Relaxed structures from a DFT study of a Si dangling bond (backed by two Si and one Ge, a centre of the Pb family) near the interface of SiO2 on Si0.75Ge0.25(001) strained to Si

They can include metastable forms and reference structures, such as a clean host or a free molecule. Learned potentials proposed many of the starting structures, and made any amorphous part.

A reaction's end (ClGe20H7O70Si113), relaxed in r2SCAN:
211
Lattice="10.8886 0 0 0 10.8886 0 0.5327 0.1803 30.2467" pbc="T T T"
O 8.334 2.715 0.244
O 2.822 8.201 0.152
Si 4.418 4.115 0.632
Si 1.667 7.103 0.594
Si 3.941 9.323 0.63
Si 1.292 1.283 0.708
Si 7.461 7.381 0.749
Si 9.151 9.108 0.738
Si 7.257 1.572 0.76
Si 9.453 3.78 0.833
Si 2.823 5.415 1.838
Si 5.589 8.205 1.934
Si 2.833 0.044 1.97
Si 8.33 5.529 1.958
Si 0.103 8.207 1.96
Si 5.692 2.774 2.053
Si 8.297 10.852 2.087
Si 0.052 2.607 2.175
Si 4.211 6.777 3.25
Si 4.221 1.408 3.322
Si 1.508 4.073 3.31
Si 1.475 9.557 3.338
Si 7.009 4.157 3.391
Si 9.706 6.811 3.368
Si 6.857 9.554 3.401
Si 9.616 1.278 3.514
Si 2.876 8.173 4.642
Si 2.881 2.765 4.705
Ge 5.54 5.451 4.735
Si 8.302 8.191 4.703
Si 8.316 2.759 4.771
Ge 0.145 5.414 4.75
Ge 0.127 10.823 4.835
Ge 5.513 10.913 4.783
Ge 1.52 1.401 6.142
Si 4.196 4.084 6.148
Ge 1.541 6.838 6.119
Ge 6.948 6.844 6.137
Si 4.156 9.501 6.13
Ge 6.935 1.415 6.167
Si 9.665 4.063 6.168
Si 9.613 9.481 6.184
Si 11.014 2.731 7.549
Si 5.552 2.761 7.54
Si 8.305 5.431 7.511
Si 2.873 5.452 7.531
Si 5.546 8.197 7.519
Si 11.008 8.156 7.521
Si 2.842 10.874 7.517
Si 8.295 10.891 7.538
Si 4.185 1.38 8.85
Si 9.636 1.376 8.911
Si 1.513 4.075 8.881
Si 6.951 4.087 8.894
Si 4.206 6.835 8.903
Si 9.655 6.792 8.867
Si 1.475 9.52 8.88
Si 6.917 9.54 8.884
Si 2.878 2.733 10.245
Si 8.299 8.163 10.202
Si 8.295 2.748 10.291
Ge 5.572 5.441 10.285
Ge 11.006 5.41 10.262
Si 2.853 8.211 10.267
Ge 5.521 10.915 10.255
Ge 10.989 10.865 10.291
Si 9.582 9.479 11.636
Ge 1.538 1.372 11.668
Ge 6.874 1.419 11.699
Si 4.208 4.055 11.668
Si 9.661 4.067 11.694
Ge 1.511 6.81 11.662
Ge 6.98 6.84 11.682
Si 4.167 9.579 11.678
Si 11.043 2.715 13.036
Si 2.907 5.425 13.032
Si 10.94 8.131 13
Si 5.564 8.25 12.986
Si 8.19 10.811 12.98
Si 8.337 5.438 13.078
Si 2.865 10.917 13.137
Si 5.507 2.778 13.159
Si 9.601 1.268 14.208
Si 4.286 6.859 14.321
Si 1.429 9.45 14.322
Si 1.552 4.074 14.39
Si 6.964 4.134 14.463
Si 9.644 6.823 14.472
Si 6.842 9.541 14.463
Si 4.155 1.433 14.599
Si 8.343 2.627 15.629
Si 2.803 8.094 15.639
Si 10.894 10.772 15.585
Ge 11.076 5.428 15.783
Ge 5.792 5.749 15.815
Si 8.279 8.228 15.798
Si 3.001 3.021 15.966
Ge 5.527 10.938 15.982
O 0.991 1.015 16.252
Si 9.969 3.682 16.917
Si 4.253 4.634 17.098
Si 1.813 6.553 17.106
Si 3.989 9.43 17.091
Si 9.43 9.758 17.095
Si 7.314 1.179 17.157
Si 0.683 2.096 17.42
O 2.186 2.747 17.444
Ge 7.013 7.139 17.514
O 3.05 5.622 17.645
O 8.371 10.901 17.64
H 9.485 4.08 18.245
H 3.466 1.994 18.422
O 6.987 2.11 18.443
O 5.133 4.144 18.374
O 1.099 7.183 18.419
O 9.993 8.956 18.414
Cl 2.483 10.149 18.375
O 4.348 1.618 18.57
Si 5.404 8.499 18.639
O 11.087 1.295 18.741
H 4.173 0.8 19.042
Si 6.349 3.415 19.149
Si 10.656 7.679 19.174
O 7.576 4.484 19.324
O 9.625 6.421 19.255
Si 8.047 6.031 19.45
O 5.853 9.857 19.487
O 4.818 7.472 19.782
Si 10.873 1.277 20.341
O 5.846 3.042 20.623
O 11.098 8.173 20.648
O 9.297 1.198 20.741
O 0.649 2.631 20.884
O 0.689 10.824 20.936
O 7.771 6.425 21.019
Si 5.635 10.355 21.027
O 4.636 0.723 21.186
O 3.244 2.934 21.244
Si 4.581 7.604 21.385
Si 4.707 2.318 21.496
O 1.587 4.961 21.622
Si 10.966 9.473 21.598
O 7.053 10.834 21.594
O 3.043 7.242 21.706
Si 1.772 3.343 21.792
O 4.973 9.116 21.833
Si 8.597 0.245 21.862
O 9.385 9.722 21.87
O 5.506 6.585 22.22
Si 7.034 6.114 22.435
Si 2.314 6.069 22.547
O 7.055 4.546 22.87
O 5.197 2.575 23.023
O 0.825 9.202 22.998
O 8.731 0.965 23.294
O 1.499 2.822 23.295
O 3.441 5.24 23.358
O 1.313 6.71 23.634
O 7.671 6.988 23.642
Si 6.226 3.527 23.836
H 1.979 3.21 24.034
Si 0.662 8.091 24.161
O 10.005 7.802 24.447
Si 8.086 1.216 24.745
O 7.204 2.572 24.697
O 5.376 4.429 24.882
Si 3.927 5.133 24.884
Si 8.592 7.249 24.945
O 7.182 10.81 25.16
O 1.356 8.615 25.505
O 2.785 4.19 25.557
O 4.021 6.594 25.556
O 8.772 5.842 25.744
O 9.319 1.445 25.765
O 7.972 8.382 25.932
O 5.445 8.832 25.95
H 2.813 10.612 26.056
Si 6.886 9.564 26.163
O 0.761 2.701 26.382
Si 4.533 7.676 26.649
Si 2.136 9.453 26.647
Si 2.038 3.574 26.848
Si 10.159 2.253 26.876
O 9.365 3.631 27.217
Si 8.977 5.21 27.221
O 3.245 8.43 27.282
O 3.101 2.622 27.601
O 5.274 4.163 27.646
O 6.925 10.191 27.662
O 1.622 4.805 27.8
O 5.382 6.843 27.761
O 1.083 9.98 27.76
O 10.174 6.05 27.949
O 5.369 1.458 27.961
O 7.591 5.378 28.029
O 10.356 1.218 28.115
Si 4.564 2.828 28.253
Si 6.012 5.456 28.319
Si 6.152 0.25 28.721
Si 0.584 5.547 28.787
Si 11.028 10.788 28.795
O 9.92 9.768 29.409
O 1.389 6.75 29.506
O 5.099 10.218 29.539
H 7.709 7.328 29.56
O 7.219 0.958 29.698
O 4.433 3.119 29.842
O 10.935 4.464 29.852
O 5.772 5.371 29.928
H 2.351 2.424 29.983
O 0.982 0.349 30.095

A reaction's end (ClGe20H7O70Si113), relaxed in r2SCAN:
211
Lattice="10.8886 0 0 0 10.8886 0 0.5327 0.1803 30.2467" pbc="T T T"
O 2.819 8.191 0.148
O 8.332 2.703 0.238
Si 4.4 4.106 0.638
Si 1.661 7.096 0.59
Si 3.942 9.313 0.619
Si 1.284 1.269 0.702
Si 7.253 1.558 0.747
Si 9.147 9.093 0.742
Si 9.448 3.768 0.832
Si 7.455 7.37 0.751
Si 2.811 5.409 1.842
Si 5.584 8.197 1.932
Si 2.834 0.036 1.96
Si 5.69 2.764 2.044
Si 8.326 5.518 1.956
Si 0.101 8.198 1.96
Si 8.293 10.844 2.082
Si 0.048 2.594 2.172
Si 4.205 6.772 3.249
Si 4.219 1.402 3.314
Si 1.499 4.065 3.308
Si 1.475 9.553 3.333
Si 7.004 4.147 3.387
Si 9.703 6.802 3.365
Si 6.854 9.548 3.394
Si 9.611 1.27 3.512
Si 2.874 8.171 4.642
Si 2.879 2.76 4.697
Ge 0.142 5.408 4.748
Ge 5.537 5.445 4.731
Si 8.3 8.187 4.696
Si 8.314 2.755 4.77
Ge 0.127 10.818 4.83
Ge 5.513 10.91 4.774
Ge 1.521 1.398 6.136
Si 4.191 4.08 6.143
Ge 1.536 6.834 6.116
Ge 6.946 6.842 6.13
Si 4.159 9.502 6.125
Ge 6.931 1.41 6.163
Si 9.664 4.061 6.167
Si 9.611 9.477 6.177
Si 11.02 2.732 7.544
Si 5.548 2.759 7.534
Si 8.306 5.434 7.505
Si 2.871 5.45 7.527
Si 5.548 8.198 7.513
Si 11.005 8.155 7.517
Si 2.849 10.878 7.512
Si 8.295 10.889 7.531
Si 4.182 1.388 8.857
Si 9.641 1.376 8.898
Si 1.514 4.078 8.883
Si 6.949 4.088 8.879
Si 4.207 6.836 8.893
Si 9.65 6.796 8.869
Si 1.484 9.518 8.864
Si 6.919 9.54 8.882
Si 8.298 8.17 10.21
Si 2.885 2.751 10.261
Si 8.3 2.754 10.27
Ge 5.576 5.445 10.269
Ge 11.003 5.414 10.261
Si 2.851 8.207 10.256
Ge 5.521 10.915 10.251
Ge 11.008 10.87 10.267
Si 9.618 9.486 11.617
Ge 1.534 1.38 11.665
Ge 6.885 1.428 11.676
Si 4.22 4.088 11.682
Si 9.649 4.073 11.686
Ge 1.513 6.807 11.662
Ge 6.971 6.836 11.682
Si 4.162 9.573 11.666
Si 8.237 10.837 12.935
Si 11.03 2.725 13.025
Si 10.951 8.13 13.001
Si 5.542 8.235 12.982
Si 5.544 2.804 13.142
Si 8.333 5.443 13.083
Si 2.913 5.455 13.06
Si 2.861 10.915 13.121
Si 9.588 1.304 14.223
Si 1.429 9.456 14.328
Si 1.537 4.077 14.377
Si 4.25 6.914 14.39
Si 6.917 9.52 14.36
Si 4.195 1.434 14.532
Si 6.972 4.156 14.499
Si 9.649 6.821 14.472
Si 10.862 10.766 15.56
Si 8.386 2.682 15.693
Ge 11.107 5.459 15.788
Ge 5.756 5.757 15.845
Si 2.815 8.214 15.752
Si 8.259 8.213 15.781
Ge 5.668 10.935 15.81
Si 3.013 3.004 15.898
O 0.972 0.95 16.289
Si 10.066 3.697 16.966
Si 7.318 1.181 17.131
Si 4.188 4.616 17.075
Si 4.099 9.675 17.054
Si 9.401 9.752 17.063
Si 1.803 6.605 17.15
Si 0.753 2.061 17.444
O 2.322 2.576 17.41
H 3.097 0.922 17.517
Ge 6.928 7.194 17.495
O 8.375 10.916 17.636
O 3.01 5.614 17.653
O 3.224 10.892 17.809
O 4.968 3.946 18.333
H 9.609 4.058 18.318
O 6.764 1.999 18.427
O 9.988 8.954 18.366
O 1.04 7.144 18.476
Si 5.374 8.595 18.678
O 11.162 1.285 18.784
Si 6.269 3.384 19.105
O 7.488 4.46 19.139
H 2.763 10.38 19.059
O 9.537 6.408 19.165
Si 10.571 7.666 19.171
Si 7.964 6.009 19.375
O 5.929 9.911 19.51
O 4.989 7.482 19.837
Cl 2.628 9.372 19.963
Si 10.806 1.349 20.366
O 5.78 3.081 20.598
O 9.208 1.319 20.694
O 10.867 8.17 20.676
O 0.587 2.711 20.89
O 7.742 6.288 20.97
Si 5.596 10.452 21.012
O 4.538 0.785 21.083
O 0.499 10.894 21.05
O 3.195 2.991 21.251
Si 4.683 7.662 21.433
Si 4.648 2.351 21.489
O 6.941 0.206 21.613
O 1.582 5.035 21.626
Si 10.77 9.497 21.602
O 3.15 7.249 21.739
Si 8.511 0.369 21.829
Si 1.724 3.412 21.793
O 9.181 9.783 21.8
O 5.074 9.179 21.874
O 5.585 6.656 22.315
Si 7.083 6.079 22.44
Si 2.362 6.106 22.556
O 7.039 4.517 22.893
O 5.164 2.571 23.011
O 0.611 9.209 23.002
O 8.751 1.025 23.281
O 1.438 2.896 23.294
O 3.453 5.226 23.363
O 1.382 6.782 23.637
O 7.856 6.932 23.581
Si 6.199 3.5 23.847
H 1.935 3.262 24.033
Si 0.678 8.124 24.188
Si 8.085 1.205 24.734
O 7.16 2.532 24.711
O 10.099 7.723 24.671
O 5.357 4.395 24.904
Si 3.918 5.115 24.894
Si 8.627 7.193 24.977
O 7.209 10.769 25.121
O 1.474 8.757 25.425
O 2.762 4.181 25.555
O 4.017 6.572 25.572
O 9.304 1.435 25.771
O 8.708 5.778 25.777
O 7.935 8.332 25.909
O 5.426 8.827 25.938
Si 6.88 9.54 26.135
H 2.909 10.68 26.209
O 0.748 2.687 26.393
Si 4.533 7.664 26.651
Si 2.187 9.491 26.671
Si 10.149 2.229 26.887
Si 2.026 3.562 26.851
O 9.352 3.596 27.256
Si 8.956 5.172 27.254
O 3.248 8.41 27.297
O 3.096 2.613 27.6
O 6.92 10.187 27.63
O 5.263 4.16 27.658
O 1.617 4.795 27.803
O 5.402 6.84 27.756
O 1.078 9.95 27.763
O 5.365 1.453 27.965
O 10.162 6.027 27.952
O 10.351 1.187 28.117
O 7.588 5.343 28.089
Si 4.556 2.82 28.256
Si 6.003 5.449 28.334
Si 6.154 0.236 28.704
Si 0.577 5.536 28.788
Si 11.025 10.76 28.797
O 9.916 9.741 29.41
O 1.379 6.743 29.505
O 5.106 10.198 29.525
H 7.704 7.323 29.562
O 7.224 0.938 29.685
O 4.42 3.109 29.847
O 10.936 4.454 29.858
O 5.737 5.378 29.939
H 2.331 2.407 29.967
O 0.975 0.325 30.1

A reaction's end (ClGe20H7O70Si113), relaxed in r2SCAN:
211
Lattice="10.8886 0 0 0 10.8886 0 0.5327 0.1803 30.2467" pbc="T T T"
O 2.823 8.204 0.148
O 8.334 2.716 0.24
Si 4.419 4.112 0.637
Si 1.669 7.106 0.592
Si 3.945 9.324 0.625
Si 1.294 1.283 0.707
Si 7.462 7.382 0.75
Si 9.156 9.104 0.743
Si 7.26 1.568 0.754
Si 9.451 3.78 0.835
Si 2.824 5.418 1.836
Si 5.59 8.208 1.933
Si 2.839 0.048 1.966
Si 8.331 5.53 1.959
Si 0.108 8.208 1.963
Si 5.698 2.773 2.053
Si 8.302 10.854 2.085
Si 0.052 2.606 2.174
Si 4.211 6.783 3.249
Si 4.224 1.414 3.32
Si 1.507 4.078 3.305
Si 1.479 9.565 3.336
Si 7.009 4.161 3.391
Si 9.707 6.815 3.367
Si 6.859 9.559 3.395
Si 9.616 1.283 3.515
Si 2.878 8.183 4.643
Si 2.882 2.774 4.699
Ge 0.148 5.42 4.747
Ge 5.54 5.458 4.734
Si 8.304 8.199 4.698
Ge 5.518 0.032 4.777
Si 8.318 2.767 4.772
Ge 0.131 10.832 4.834
Ge 1.521 1.415 6.139
Si 4.193 4.094 6.145
Ge 1.539 6.848 6.116
Ge 6.949 6.856 6.133
Si 4.162 9.515 6.127
Ge 6.933 1.423 6.164
Si 9.667 4.075 6.166
Si 9.613 9.491 6.18
Si 11.017 2.747 7.547
Si 5.549 2.771 7.535
Si 8.307 5.447 7.506
Si 2.872 5.465 7.529
Si 5.549 8.211 7.516
Si 11.007 8.168 7.518
Si 2.851 10.894 7.511
Si 8.296 10.903 7.534
Si 4.181 1.404 8.86
Si 9.638 1.392 8.902
Si 1.51 4.096 8.883
Si 6.949 4.1 8.879
Si 4.207 6.85 8.897
Si 9.651 6.81 8.869
Si 1.487 9.535 8.861
Si 6.918 9.555 8.883
Si 8.296 8.182 10.207
Si 2.877 2.768 10.258
Si 8.293 2.767 10.277
Ge 11.004 5.433 10.266
Ge 5.574 5.452 10.271
Si 2.854 8.228 10.257
Ge 5.519 10.929 10.253
Ge 11.01 10.885 10.264
Si 9.615 9.503 11.609
Ge 1.532 1.395 11.664
Ge 6.87 1.444 11.685
Si 4.206 4.103 11.683
Si 9.648 4.087 11.686
Ge 1.512 6.838 11.661
Ge 6.969 6.848 11.677
Si 4.163 9.591 11.675
Si 8.234 10.848 12.926
Si 11.03 2.742 13.024
Si 5.548 8.246 12.984
Si 10.948 8.159 13.003
Si 2.911 5.488 13.057
Si 8.329 5.457 13.079
Si 2.862 10.94 13.127
Si 5.5 2.801 13.152
Si 9.582 1.315 14.212
Si 1.423 9.494 14.332
Si 1.551 4.095 14.361
Si 4.253 6.937 14.401
Si 6.928 9.528 14.359
Si 6.94 4.164 14.464
Si 9.655 6.835 14.465
Si 4.163 1.44 14.586
Si 8.326 2.677 15.644
Si 10.874 10.815 15.577
Si 2.793 8.236 15.75
Ge 11.095 5.452 15.773
Ge 5.757 5.751 15.844
Si 8.282 8.229 15.783
Ge 5.646 10.903 15.816
Si 2.965 3.03 15.944
O 0.958 1.054 16.263
Si 9.956 3.728 16.919
Si 7.295 1.175 17.113
Si 4.19 4.622 17.092
Si 1.803 6.603 17.12
Si 4.118 9.614 17.099
Si 9.413 9.776 17.078
Si 0.664 2.146 17.424
O 2.122 2.871 17.406
Ge 6.964 7.168 17.489
O 3.04 5.669 17.647
O 8.37 10.929 17.635
Cl 3.299 0.378 18.062
H 9.479 4.134 18.246
O 6.771 2.02 18.404
O 4.968 3.985 18.374
O 9.969 8.963 18.4
O 1.055 7.174 18.451
O 11.097 1.32 18.747
Si 5.396 8.527 18.681
Si 6.263 3.379 19.12
O 7.477 4.458 19.221
O 9.552 6.407 19.212
Si 10.58 7.661 19.155
Si 7.969 6.008 19.399
O 5.95 9.826 19.538
O 4.941 7.418 19.815
O 2.85 9.145 19.885
H 2.347 9.95 20.055
H 2.296 8.416 20.182
Si 10.838 1.278 20.334
O 5.784 3.004 20.6
O 11.01 8.144 20.647
O 9.259 1.205 20.723
O 0.613 2.604 20.937
O 0.622 10.783 20.9
O 7.735 6.335 20.988
Si 5.611 10.364 21.035
O 4.568 0.706 21.142
O 3.211 2.916 21.276
Si 4.626 7.603 21.403
Si 4.668 2.283 21.509
Si 10.861 9.454 21.589
O 6.984 10.948 21.642
O 1.563 4.944 21.66
O 3.085 7.179 21.697
Si 1.743 3.324 21.829
O 9.287 9.722 21.836
Si 8.547 0.277 21.858
O 5.029 9.104 21.877
O 5.521 6.582 22.278
Si 7.04 6.07 22.433
Si 2.334 6.04 22.564
O 7.043 4.501 22.868
O 5.189 2.531 23.025
O 0.744 9.193 22.973
O 8.768 0.964 23.296
O 1.478 2.809 23.335
O 3.448 5.197 23.372
O 1.358 6.733 23.64
O 7.744 6.935 23.609
Si 6.218 3.484 23.838
H 1.964 3.199 24.069
Si 0.673 8.098 24.162
O 10.038 7.766 24.508
Si 8.104 1.193 24.745
O 7.201 2.534 24.698
O 5.376 4.383 24.892
Si 3.937 5.103 24.898
Si 8.607 7.208 24.947
O 7.211 10.775 25.146
O 1.399 8.682 25.461
O 2.786 4.176 25.573
O 4.04 6.569 25.556
O 8.764 5.802 25.749
O 9.328 1.431 25.773
O 7.959 8.34 25.919
O 5.442 8.824 25.947
H 2.866 10.634 26.117
Si 6.892 9.54 26.154
O 0.764 2.692 26.4
Si 4.539 7.661 26.646
Si 2.161 9.465 26.653
Si 10.163 2.238 26.888
Si 2.042 3.562 26.867
O 9.363 3.61 27.236
Si 8.978 5.189 27.232
O 3.243 8.405 27.275
O 3.109 2.608 27.613
O 6.933 10.18 27.65
O 5.276 4.159 27.652
O 1.633 4.796 27.816
O 5.393 6.838 27.761
O 1.088 9.966 27.759
O 10.181 6.037 27.942
O 5.383 1.454 27.959
O 7.598 5.366 28.045
O 10.36 1.202 28.124
Si 4.573 2.819 28.258
Si 6.017 5.45 28.325
Si 6.163 0.24 28.713
Si 0.587 5.544 28.791
Si 11.037 10.773 28.799
O 9.93 9.754 29.411
O 1.387 6.754 29.505
O 5.106 10.21 29.529
H 7.713 7.33 29.561
O 7.23 0.947 29.693
O 4.443 3.11 29.848
O 10.936 4.466 29.858
O 5.771 5.37 29.933
H 2.344 2.426 29.979
O 0.995 0.338 30.095

A reaction's end (ClGe20H7O70Si113), relaxed in r2SCAN:
211
Lattice="10.8886 0 0 0 10.8886 0 0.5327 0.1803 30.2467" pbc="T T T"
O 2.819 8.208 0.144
O 8.332 2.722 0.238
Si 4.43 4.119 0.631
Si 1.664 7.11 0.584
Si 3.939 9.33 0.621
Si 1.295 1.296 0.707
Si 7.461 7.389 0.734
Si 9.153 9.117 0.725
Si 7.258 1.579 0.762
Si 9.45 3.789 0.823
Si 2.822 5.418 1.822
Si 8.326 5.536 1.947
Si 5.587 8.209 1.921
Si 2.833 0.05 1.964
Si 0.1 8.212 1.95
Si 5.694 2.778 2.056
Si 8.298 10.855 2.081
Si 0.047 2.615 2.167
Si 4.207 6.78 3.235
Si 4.219 1.412 3.316
Si 1.505 4.08 3.297
Si 1.471 9.562 3.327
Si 7.008 4.165 3.385
Si 9.701 6.816 3.357
Si 6.854 9.557 3.388
Si 9.614 1.283 3.505
Si 2.869 8.173 4.627
Si 2.872 2.768 4.692
Ge 0.139 5.415 4.737
Ge 5.531 5.454 4.724
Si 8.294 8.192 4.691
Si 8.31 2.761 4.761
Ge 0.122 10.825 4.825
Ge 5.508 10.912 4.772
Ge 1.512 1.405 6.129
Si 4.186 4.085 6.136
Ge 1.532 6.839 6.104
Ge 6.938 6.846 6.125
Si 4.147 9.499 6.114
Ge 6.926 1.415 6.154
Si 9.658 4.064 6.154
Si 9.603 9.483 6.17
Si 10.998 2.727 7.535
Si 5.539 2.758 7.525
Si 8.293 5.429 7.493
Si 2.859 5.45 7.517
Si 5.531 8.195 7.506
Si 10.997 8.155 7.504
Si 2.834 10.873 7.499
Si 8.282 10.889 7.525
Si 4.177 1.372 8.836
Si 9.64 6.79 8.847
Si 9.62 1.373 8.899
Si 1.495 4.072 8.862
Si 6.938 4.084 8.875
Si 4.191 6.832 8.889
Si 1.462 9.523 8.857
Si 6.901 9.538 8.869
Si 2.855 2.72 10.218
Ge 10.985 5.406 10.241
Si 2.835 8.215 10.243
Si 8.278 8.156 10.18
Ge 5.51 10.91 10.249
Si 8.275 2.744 10.277
Ge 5.556 5.432 10.266
Ge 10.972 10.855 10.273
Ge 1.517 1.364 11.648
Si 4.183 4.039 11.634
Ge 1.487 6.816 11.629
Si 9.563 9.466 11.614
Ge 6.862 1.414 11.697
Si 9.636 4.068 11.675
Ge 6.962 6.834 11.662
Si 4.147 9.571 11.664
Si 11.032 2.726 13.007
Si 2.89 5.431 12.975
Si 10.9 8.105 12.982
Si 5.55 8.242 12.967
Si 8.195 10.805 12.971
Si 5.46 2.761 13.141
Si 8.308 5.431 13.066
Si 2.837 10.907 13.121
Si 9.598 1.287 14.198
Si 1.547 4.096 14.335
Si 4.274 6.83 14.284
Si 1.393 9.429 14.289
Si 6.908 4.129 14.429
Si 6.832 9.535 14.438
Si 9.616 6.799 14.478
Si 4.117 1.414 14.598
Si 8.251 2.597 15.581
Si 2.762 8.03 15.58
Si 10.848 10.741 15.564
Ge 11.04 5.374 15.779
Ge 5.748 5.723 15.815
Si 8.227 8.203 15.794
Si 2.96 3.045 15.931
Ge 5.483 10.878 15.962
O 1.016 0.837 16.391
Si 9.869 3.621 16.863
Si 3.897 9.385 17.046
Si 7.247 1.16 17.137
Si 4.222 4.607 17.117
Si 1.781 6.519 17.088
Si 9.367 9.744 17.072
O 1.982 2.906 17.285
H 1.962 10.618 17.304
Si 0.605 2.075 17.399
Ge 6.925 7.157 17.51
O 3.03 5.618 17.65
O 8.334 10.909 17.622
O 2.608 10.137 17.871
H 9.427 4.032 18.204
O 6.923 2.123 18.408
O 5.11 4.129 18.398
O 1.089 7.229 18.375
O 9.982 8.987 18.395
H 3.196 0.324 18.46
Cl 3.98 1.465 18.659
Si 5.303 8.511 18.66
O 11.153 1.307 18.776
Si 10.641 7.698 19.142
Si 6.352 3.433 19.166
O 9.602 6.442 19.185
O 7.569 4.504 19.329
Si 8.028 6.063 19.433
O 5.79 9.843 19.504
O 4.767 7.455 19.799
Si 10.941 1.253 20.372
O 5.849 3.007 20.626
O 11.079 8.16 20.626
O 9.36 1.167 20.75
O 0.706 2.593 20.949
O 0.755 10.782 20.928
O 7.799 6.453 21.01
Si 5.65 10.334 21.057
O 4.706 0.703 21.386
O 3.295 2.927 21.401
Si 4.588 7.58 21.412
O 7.125 10.749 21.522
Si 4.76 2.306 21.59
Si 11.016 9.447 21.606
O 1.609 4.938 21.669
O 3.053 7.228 21.761
Si 8.635 0.229 21.866
Si 1.801 3.322 21.872
O 5.01 9.078 21.862
O 9.458 9.729 21.949
O 5.529 6.542 22.206
Si 7.074 6.137 22.433
Si 2.338 6.042 22.595
O 7.146 4.577 22.893
O 0.904 9.14 22.981
O 5.305 2.614 23.085
O 8.685 1.001 23.274
O 1.475 2.835 23.377
O 3.482 5.221 23.389
O 7.689 7.042 23.627
O 1.342 6.667 23.696
Si 6.317 3.581 23.885
H 1.988 3.197 24.107
Si 0.702 8.07 24.175
O 10.037 7.807 24.446
Si 8.113 1.242 24.755
O 7.285 2.634 24.769
O 5.456 4.5 24.909
Si 3.979 5.145 24.911
Si 8.612 7.276 24.935
O 7.194 10.849 25.18
O 1.381 8.62 25.516
O 2.86 4.184 25.595
O 4.033 6.616 25.566
O 9.383 1.425 25.741
O 8.765 5.862 25.729
O 8.005 8.417 25.922
O 5.473 8.845 25.954
H 2.83 10.626 26.056
Si 6.909 9.586 26.166
O 0.796 2.716 26.381
Si 4.558 7.693 26.657
Si 2.159 9.467 26.652
Si 10.193 2.259 26.857
Si 2.072 3.578 26.865
O 9.38 3.633 27.177
Si 8.985 5.21 27.196
O 3.275 8.454 27.293
O 3.111 2.61 27.631
O 5.277 4.167 27.651
O 6.947 10.192 27.673
O 1.646 4.811 27.81
O 5.405 6.85 27.764
O 1.102 9.992 27.762
O 10.188 6.048 27.92
O 5.391 1.461 27.953
O 7.606 5.366 28.02
O 10.378 1.236 28.109
Si 4.581 2.825 28.259
Si 6.028 5.457 28.316
Si 6.162 0.252 28.721
Si 0.588 5.553 28.776
Si 11.041 10.801 28.79
O 9.928 9.783 29.399
O 1.38 6.763 29.497
H 7.712 7.333 29.546
O 5.098 10.224 29.531
O 7.22 0.96 29.706
O 10.929 4.474 29.84
O 4.46 3.11 29.85
O 5.79 5.37 29.926
H 2.356 2.443 29.989
O 0.989 0.36 30.094
